Relaxed structures: amorphous Al30Sn30Zn25In15 oxide

A learned potential made each cell by melting and quenching, and DFT then relaxed it at 0 K.

A cell of the glass, with its volume free (Al12In6O61Sn12Zn10), relaxed in r2SCAN+rVV10:
101
Lattice="10.5321 0 0 0 10.5321 0 0 0 10.5321" pbc="T T T"
In 9.58 4.869 0.344
O 1.988 9.096 0.309
O 5.087 8.543 0.426
O 7.585 4.083 0.576
O 2.22 1.402 0.829
O 5.844 1.468 0.819
O 3.461 5.95 0.971
Zn 3.934 10.032 1.112
O 8.072 8.85 1.223
O 6.359 6.428 1.339
O 10.03 3.031 1.419
In 7.67 2.265 1.534
O 0.333 7.427 1.526
Sn 4.15 2.427 1.551
Sn 0.372 1.182 1.732
Sn 4.709 7.23 1.966
O 8.928 0.694 2.121
Al 1.575 8.597 2.052
O 9.126 5.411 2.277
Zn 7.174 5.06 2.401
Zn 2.578 5.194 2.439
O 3.336 8.571 2.394
O 5.672 3.493 2.535
O 3.951 0.703 2.705
O 0.991 10.113 2.841
Sn 7.997 9.63 2.993
O 3.164 3.399 3.117
O 5.928 8.654 3.325
Sn 10.126 3.815 3.412
O 1.006 5.212 3.372
Sn 10.189 6.764 3.386
O 0.8 2.204 3.532
O 8.314 2.934 3.652
O 4.077 6.172 3.655
O 6.721 0.542 3.84
O 1.25 7.892 3.81
O 8.617 7.934 3.909
Sn 4.85 10.205 4.141
O 6.716 5.306 4.304
Sn 4.989 4.052 4.36
Al 2.407 2.302 4.465
Al 1.42 9.548 4.568
Zn 6.969 7.25 4.708
O 9.406 5.24 4.806
Al 3.781 7.4 4.945
O 3.222 9.122 4.878
O 9.122 10.458 4.852
O 4.181 2.157 5.086
Sn 7.99 1.558 5.16
O 1.785 0.71 5.359
Al 7.909 4.453 5.47
O 6.503 3.079 5.558
O 1.779 3.434 5.707
O 5.373 7.579 5.751
O 0.533 8.858 6.029
O 4.248 4.748 6.088
O 9.039 2.96 6.229
O 2.758 6.732 6.178
O 4.929 10.529 6.179
Al 5.453 1.795 6.392
Al 9.478 9.545 6.357
Al 2.438 4.915 6.48
Zn 3.082 0.008 6.738
O 8.193 8.391 6.687
O 7.043 0.879 6.831
In 0.597 1.916 6.755
O 7.412 5.447 6.885
Zn 6.486 9.364 7.09
O 0.815 5.628 7.155
In 5.449 6.166 7.318
Sn 1.451 7.614 7.434
O 9.811 0.291 7.553
In 8.815 6.681 7.859
O 5.03 2.313 8.029
O 2.416 1.476 8.109
O 2.378 9.349 8.062
Zn 8.773 3.137 8.233
O 2.618 4.288 8.235
O 5.73 8.115 8.411
O 0.227 2.839 8.508
Al 0.704 4.529 8.574
Al 3.481 2.8 8.706
O 10.407 7.832 8.657
O 9.434 4.888 8.81
O 2.677 6.956 9.043
O 4.885 5.392 9.124
Al 9.084 0.413 9.188
Zn 3.957 8.476 9.215
O 7.567 9.922 9.238
In 6.093 1.015 9.335
O 8.084 1.868 9.494
Sn 1.953 0.188 9.648
O 4.096 0.101 9.731
O 7.802 6.624 9.68
Al 3.169 5.329 9.829
O 1.143 5.177 10.195
Zn 6.381 5.226 10.215
O 10.515 0.409 10.264
Zn 0.963 7.306 10.252
Sn 6.948 8.269 10.275
O 3.684 3.411 10.374

A cell of the glass, with its volume free (Al12In6O61Sn12Zn10), relaxed in r2SCAN+rVV10:
101
Lattice="10.7161 0 0 0 10.7161 0 0 0 10.7161" pbc="T T T"
O 4.406 9.408 0.049
O 7.091 8.985 0.079
Al 7.097 7.243 0.192
Zn 5.425 4.968 0.296
Zn 3.592 7.72 0.507
O 2.083 3.312 0.596
O 2.428 0.482 0.836
O 10.15 0.757 0.898
O 9.751 3.377 1.096
O 6.952 3.921 1.169
O 5.434 6.699 1.159
Zn 3.824 2.674 1.322
O 8.334 6.519 1.264
In 6.166 10.356 1.266
Sn 0.852 10.114 1.419
O 7.685 1.37 1.539
O 1.933 8.251 1.67
O 5.136 1.318 1.985
Sn 0.833 3.727 2.085
Sn 8.543 4.752 2.109
In 10.501 7.224 2.082
O 9.899 9.15 2.072
Al 9.385 1.663 2.3
Zn 3.59 0.229 2.469
O 4.598 3.942 2.743
O 10.432 5.297 2.722
O 0.371 2.046 3.005
In 6.398 2.661 3.003
O 6.877 9.615 3.011
In 5.231 6.08 3.201
O 4.293 9.272 3.16
O 3.034 1.935 3.449
O 8.599 3.024 3.371
O 1.59 10.296 3.375
O 7.109 5.184 3.553
O 1.847 4.299 3.73
Sn 2.5 8.426 3.692
O 9.342 0.585 3.839
O 3.363 6.646 3.825
Sn 8.728 9.443 3.842
O 8.846 7.482 3.898
Al 1.543 1.237 4.028
Al 3.43 3.605 4.129
O 0.731 7.494 4.185
Al 5.752 9.273 4.383
O 5.996 7.467 4.693
Zn 0.504 5.524 4.796
O 6.724 2.817 5.093
Al 8.489 3.341 5.149
O 4.434 4.925 5.149
Sn 7.748 6.366 5.107
O 9.292 4.937 5.245
O 7.317 9.768 5.354
O 4.679 10.051 5.621
Al 3.373 6.435 5.663
Zn 10.171 0.699 5.753
O 1.402 1.026 5.753
O 3.507 2.785 5.814
O 2.729 8.281 5.762
O 9.83 9.501 5.95
Zn 0.676 8.236 6.113
O 1.898 5.621 6.293
O 9.283 2.353 6.445
Sn 5.437 3.638 6.436
In 3.456 0.807 6.596
O 6.961 5.014 6.624
O 8.291 7.213 6.881
Al 4.33 8.83 6.901
Zn 2.537 3.952 7.031
O 4.353 7.032 7.109
Sn 8.02 9.2 7.092
O 5.322 1.903 7.467
O 6.099 8.984 7.703
O 0.502 7.587 7.937
O 4.365 4.424 7.978
O 3.419 9.917 7.981
O 9.813 4.94 8.288
Sn 7.902 5.695 8.304
Sn 9.504 2.98 8.359
O 1.541 3.951 8.648
Al 4.552 6.079 8.562
O 9.137 9.804 8.694
In 1.305 5.946 8.932
O 7.615 3.748 9.028
O 0.288 1.74 9.098
O 3.077 1.653 9.062
Al 4.768 2.078 9.108
O 8.588 1.489 9.426
O 6.139 6.18 9.437
Zn 5.811 9.627 9.407
O 8.377 7.211 9.514
Sn 10.126 8.172 9.475
Al 1.74 2.582 9.702
O 3.27 6.444 9.723
Al 9.966 0.424 9.847
Zn 2.987 10.404 9.81
O 5.892 0.907 9.933
O 0.507 9.76 10.104
O 5.001 3.223 10.432
Sn 7.187 2.387 10.549
O 0.29 6.802 10.653

A cell of the glass, with its volume free (Al12In6O61Sn12Zn10), relaxed in r2SCAN+rVV10:
101
Lattice="10.7521 0 0 0 10.7521 0 0 0 10.7521" pbc="T T T"
O 5.674 3.129 0.124
In 8.537 7.583 0.228
O 4.609 8.671 0.25
O 9.342 0.457 0.423
O 2.178 7.136 0.354
O 10.484 8.586 0.368
O 2.202 3.816 0.495
O 6.547 0.766 0.693
O 9.005 3.497 0.662
O 9.69 5.958 0.808
Al 7.87 10.441 0.93
Sn 10.234 2.074 1.241
O 4.98 5.741 1.198
Al 5.507 7.486 1.258
O 3.765 1.325 1.406
O 7.213 7.422 1.832
Zn 0.952 7.923 1.844
Zn 5.719 1.981 1.856
Al 9.298 4.733 1.958
In 3.286 3.551 2.141
O 0.56 0.702 2.296
Sn 2.542 0.318 2.615
O 0.001 3.911 2.607
Zn 6.171 5.064 2.559
O 8.136 9.845 2.583
O 2.421 9.056 2.674
O 5.252 8.247 2.888
O 8.994 1.832 2.982
O 5.131 3.476 2.998
O 8.033 4.853 3.139
O 0.366 6.75 3.356
Al 7.189 8.416 3.371
Sn 9.76 0.07 3.643
O 2.531 2.135 3.582
O 2.838 5.167 3.638
Al 3.813 8.741 3.71
O 10.628 9.147 3.652
O 6.266 1.381 3.895
Sn 0.86 4.982 4.043
O 3.995 10.468 4.062
Al 7.861 2.029 4.33
O 5.853 5.952 4.32
O 8.329 7.282 4.288
Al 7.581 5.684 4.722
Al 5.58 10.746 4.717
O 6.728 9.436 4.801
Zn 5.301 2.928 4.89
Sn 10.205 7.772 5.008
Sn 4.022 5.873 5.118
O 7.381 3.429 5.227
O 3.736 7.85 5.249
O 0.931 0.69 5.339
O 8.65 0.72 5.28
Al 2.055 2.042 5.274
O 1.186 3.6 5.468
O 10.574 5.812 5.72
O 4.661 4.314 6.1
O 1.037 8.59 6.092
O 3.584 1.895 6.226
O 5.682 0.312 6.443
O 9.178 8.842 6.449
O 7.771 5.744 6.467
O 2.499 6.011 6.642
Sn 7.646 10.208 6.64
Al 1.104 10.302 6.67
Sn 2.7 8.03 7.137
O 2.885 10.127 7.067
Sn 0.778 4.744 7.196
In 7.615 3.84 7.251
Al 4.193 0.527 7.474
Zn 8.267 7.305 7.452
O 6.837 8.641 7.629
Sn 3.957 3.408 7.746
O 9.778 3.616 7.826
O 5.875 2.793 7.889
O 1.961 3.363 7.955
O 0.201 0.112 8.065
O 8.057 0.97 8.098
Zn 9.917 1.692 8.262
O 4.041 7.97 8.653
O 1.604 8.429 8.814
O 3.596 1.678 8.88
O 5.204 10.645 8.993
O 4.073 4.933 9.102
O 0.746 5.438 9.102
O 9.207 6.877 9.058
O 7.493 4.447 9.253
Sn 5.84 8.723 9.323
In 6.553 1.637 9.521
Zn 0.312 7.316 9.63
In 9.5 4.811 9.729
Zn 2.07 2.565 9.777
O 6.4 6.904 10.145
In 0.344 10.335 10.1
O 0.379 1.853 10.177
Sn 5.768 4.974 10.168
Al 2.933 8.451 10.172
Zn 2.468 5.449 10.272
O 7.51 9.302 10.395
Zn 3.954 0.415 10.464
O 2.342 10.096 10.731

A cell of the glass, with its volume free (Al12In6O61Sn12Zn10), relaxed in r2SCAN+rVV10:
101
Lattice="10.7975 0 0 0 10.7975 0 0 0 10.7975" pbc="T T T"
O 7.48 7.83 0.004
Sn 8.612 3.094 0.123
Zn 5.681 3.587 0.12
O 10.034 8.89 0.621
O 2.134 3.033 0.738
Sn 7.282 5.923 0.664
O 5.48 9.87 0.763
O 2.888 0.297 1.007
Sn 6.887 0.439 1.126
Al 0.634 2.174 1.099
O 10.294 3.573 1.143
Al 0.741 7.981 1.096
O 0.828 6.186 1.209
O 8.678 1.356 1.346
O 7.254 4.005 1.391
Al 8.572 8.285 1.357
Sn 2.661 5.148 1.549
Sn 3.81 1.927 1.644
O 8.922 6.54 1.779
Sn 4.66 8.284 1.924
O 4.361 3.954 2.003
O 6.134 6.736 2.147
O 7.796 9.651 2.214
O 5.756 1.64 2.272
O 3.327 6.818 2.476
O 0.361 1.285 2.56
Sn 10.45 5.13 2.597
O 1.089 8.621 2.677
In 1.763 10.53 2.76
O 3.76 9.799 3.039
O 1.591 4.421 3.054
Zn 9.423 1.726 3.336
In 5.952 3.618 3.445
O 3.046 1.791 3.453
O 5.753 8.538 3.666
O 9.597 3.725 3.847
Zn 1.904 7.208 3.894
O 7.167 5.267 4.034
O 10.773 6.558 3.957
Al 6.62 6.963 3.998
Al 7.463 9.625 4.006
O 8.662 0.195 4.417
O 8.163 7.99 4.374
Zn 2.796 4.011 4.562
Al 4.577 9.658 4.639
O 7.282 2.683 4.845
O 1.275 0.096 4.873
Al 2.583 1.303 5.035
Al 9.708 7.387 5.072
O 6.193 10.365 5.056
O 4.684 3.815 5.17
O 3.296 8.397 5.188
Sn 8.331 4.297 5.375
O 2.446 5.795 5.42
Zn 10.153 10.603 5.538
O 5.866 6.988 5.681
O 3.699 0.119 5.766
Zn 7.122 1.032 5.761
O 10.609 8.692 5.816
O 2.178 2.715 5.955
O 9.215 5.97 6.042
Zn 3.995 6.828 6.055
In 1.797 9.336 6.217
Al 5.255 3.754 6.867
O 10.451 1.046 6.995
O 6.694 4.829 7.018
O 9.217 3.685 7.207
Al 6.681 6.636 7.193
In 1.822 5.148 7.261
Zn 1.213 1.949 7.45
Zn 4.2 0.683 7.505
O 7.819 1.043 7.557
O 5.498 2.165 7.613
Al 9.248 1.997 7.781
O 2.948 6.889 7.946
O 3.995 4.406 8.055
O 8.093 7.121 8.081
Sn 9.26 5.566 8.159
O 0.296 6.264 8.242
O 1.575 9.562 8.195
O 5.578 7.527 8.31
O 1.231 3.621 8.527
O 2.705 1.323 8.619
Al 6.531 1.159 8.744
O 5.421 10.522 8.736
Zn 1.324 7.747 8.896
Sn 4.295 6.284 9.32
O 9.475 2.016 9.499
Sn 2.9 3.201 9.528
Sn 6.086 8.921 9.786
O 8.61 4.928 10.003
In 2.234 10.481 9.954
O 7.63 10.409 10.082
O 5.855 5.318 10.152
O 6.88 2.066 10.267
O 3.017 5.149 10.378
O 4.381 2.292 10.49
In 9.624 10.792 10.495
O 1.801 8.489 10.611
O 0.618 0.859 10.671
O 4.527 7.8 10.675

A cell of the glass, with its volume free (Al12In6O61Sn12Zn10), relaxed in r2SCAN+rVV10:
101
Lattice="10.6545 0 0 0 10.6545 0 0 0 10.6545" pbc="T T T"
Sn 4.576 3.534 0.129
O 1.67 8.335 0.193
O 10.026 10.141 0.165
In 1.438 0.14 0.284
O 7.68 0.837 0.29
O 4.741 1.579 0.259
Sn 3.703 8.701 0.291
O 5.594 9.57 0.429
O 8.112 3.305 0.498
Zn 2.658 5.949 0.523
O 9.576 6.665 0.689
Zn 10.077 3.323 0.767
O 2.715 3.987 0.76
Zn 7.127 8.398 0.797
O 4.186 6.963 1.132
Al 0.437 7.476 1.066
Zn 7.067 4.806 1.536
Al 7.752 1.966 1.749
O 3.136 9.927 1.814
O 1.278 6.163 1.851
Zn 4.425 0.633 1.988
O 5.358 3.898 2.011
Al 9.749 10.078 1.964
O 6.979 6.688 2.081
O 0.688 0.327 2.292
O 8.174 9.145 2.297
O 0.399 3.511 2.408
O 10.632 8.539 2.414
Zn 2.377 3.265 2.596
Zn 8.829 7.199 2.557
O 6.265 1.285 2.664
O 8.895 0.904 2.759
O 7.914 3.418 2.899
In 5.131 7.212 2.954
Zn 1.74 9.141 3.041
O 3.731 2.101 3.125
Al 0.52 5.186 3.059
Al 5.352 2.734 3.329
In 0.107 1.634 3.782
O 9.837 6.072 3.763
O 3.23 7.869 3.834
In 7.206 10.352 3.765
O 5.54 9.101 3.884
O 1.842 4.884 4.212
O 5.132 6.041 4.682
Al 3.894 9.388 4.74
O 2.141 10.012 4.747
O 1.782 2.227 4.948
O 6.072 3.046 4.897
O 10.057 3.311 4.865
Sn 8.076 3.437 4.854
Zn 3.06 6.318 4.958
O 4.486 0.426 5.329
O 10.165 0.457 5.47
O 8.061 5.267 5.54
Al 9.636 6.511 5.472
Al 3.01 1.323 5.823
O 0.369 7.709 5.813
Sn 1.075 3.888 5.881
O 7.384 10.613 5.905
Sn 6.5 6.322 6.043
O 8.316 7.652 5.951
O 4.211 8.581 6.313
Sn 0.769 9.673 6.264
O 8.045 2.349 6.539
O 3.934 2.734 6.536
Zn 5.973 9.453 6.526
In 5.846 1.747 6.628
O 10.544 5.389 6.591
O 2.624 5.4 6.698
Al 8.95 0.742 6.804
O 2.253 0.272 7.103
Al 3.881 4.264 7.386
O 5.349 5.299 7.432
O 6.462 7.726 7.515
O 9.74 9.811 7.515
O 1.201 3.043 7.628
Sn 1.072 6.644 7.69
O 1.717 8.502 7.812
Sn 8.439 8.337 7.963
Sn 3.452 9.471 7.971
O 5.168 10.602 7.989
O 9.241 1.457 8.524
O 9.93 7.146 8.61
O 6.315 2.234 8.705
O 7.821 5.287 8.674
In 8.195 3.254 8.872
O 7.635 9.951 8.932
O 3.556 3.732 9.028
Sn 5.933 6.446 9.092
O 4.313 7.805 9.166
O 1.738 5.749 9.38
Sn 1.466 3.696 9.452
Al 8.903 0.263 9.749
O 10.093 4.395 9.732
Al 9.119 6.006 9.748
Sn 6.006 0.476 9.772
O 7.588 7.427 9.842
O 3.119 10.296 9.774
O 5.782 5.052 10.447
O 0.842 2.113 10.518

A cell of the glass, with its volume free (Al12In6O61Sn12Zn10), relaxed in r2SCAN+rVV10:
101
Lattice="10.6927 0 0 0 10.6927 0 0 0 10.6927" pbc="T T T"
Al 5.709 10.447 0.078
Zn 8.424 0.073 0.629
O 9.936 7.403 0.625
O 4.721 9.125 0.642
O 6.702 1.118 0.672
Zn 2.516 2.925 0.657
O 4.542 6.37 0.872
Zn 0.831 0.356 0.996
Zn 9.55 3.059 0.978
O 4.562 3.381 1.091
Zn 0.562 5.813 1.076
O 7.471 6.797 1.155
O 0.755 3.874 1.286
Zn 5.896 7.823 1.372
O 9.783 1.205 1.705
O 7.656 3.491 1.876
Sn 6.006 2.363 2.046
O 2.222 1.48 2.123
O 7.885 9.638 2.149
In 9.352 8.149 2.493
In 7.406 5.357 2.597
O 0.226 9.694 2.629
O 5.14 0.62 2.728
O 0.675 6.865 2.77
Zn 1.053 2.992 2.985
Al 3.39 0.613 3.119
O 5.796 8.313 3.306
O 3.125 9.643 3.265
Sn 1.71 8.4 3.427
O 8.821 6.471 3.526
Sn 9.716 0.48 3.679
Sn 6.614 10.092 3.672
O 3.134 6.922 3.823
O 5.31 3.05 3.883
O 2.319 4.069 3.924
O 5.872 5.717 3.956
O 7.735 1.073 4.082
O 10.345 2.361 4.149
Al 4.828 7.146 4.158
O 8.907 9.378 4.498
Al 3.644 3.225 4.612
O 3.176 1.505 4.683
O 8.195 4.327 4.992
In 1.83 5.758 5.002
Al 9.106 5.878 5.105
Sn 6.175 4.239 5.313
O 1.075 7.955 5.346
O 0.373 10.572 5.274
O 10.623 5.08 5.453
O 5.864 10.356 5.523
O 4.164 4.3 5.912
O 4.75 7.549 5.858
Sn 9.979 3.248 5.952
Sn 1.97 0.773 6.149
Zn 7.302 1.158 6.107
Sn 10.023 8.895 6.135
O 8.858 7.205 6.206
O 3.085 9.656 6.215
Al 4.881 9.194 6.435
O 1.142 2.619 6.578
O 9.191 1.586 6.682
O 6.488 2.913 6.773
O 6.388 5.491 6.925
Zn 4.397 6.002 7.029
Al 2.182 8.22 7.008
O 2.349 6.379 7.074
O 8.869 9.818 7.574
O 3.27 1.415 7.663
O 8.826 4.218 7.709
In 7.434 7.105 7.73
O 6.144 8.753 7.683
O 0.552 8.394 7.752
O 1.006 0.226 7.921
O 6.931 0.799 8.067
Al 7.076 4.281 8.121
In 5.2 1.872 8.256
Sn 9.832 0.793 8.437
Al 7.276 9.858 8.414
Zn 1.827 2.799 8.496
O 0.774 4.511 8.511
O 3.205 8.82 8.484
Al 2.187 5.552 8.801
O 4.042 6.169 8.938
Al 9.899 4.106 9.102
O 8.995 7.452 9.07
O 5.883 3.539 9.226
Sn 2.648 10.676 9.225
O 7.093 5.716 9.369
O 9.705 2.404 9.598
O 2.981 4.078 9.687
Sn 0.058 8.351 9.73
O 4.505 0.562 9.782
O 1.541 6.725 10.04
O 1.739 1.543 10.117
O 7.132 9.621 10.109
O 9.94 10.264 10.074
Sn 4.813 4.831 10.325
Al 8.462 6.415 10.431
In 3.433 7.804 10.365
O 9.398 4.897 10.588
O 1.713 9.413 10.62
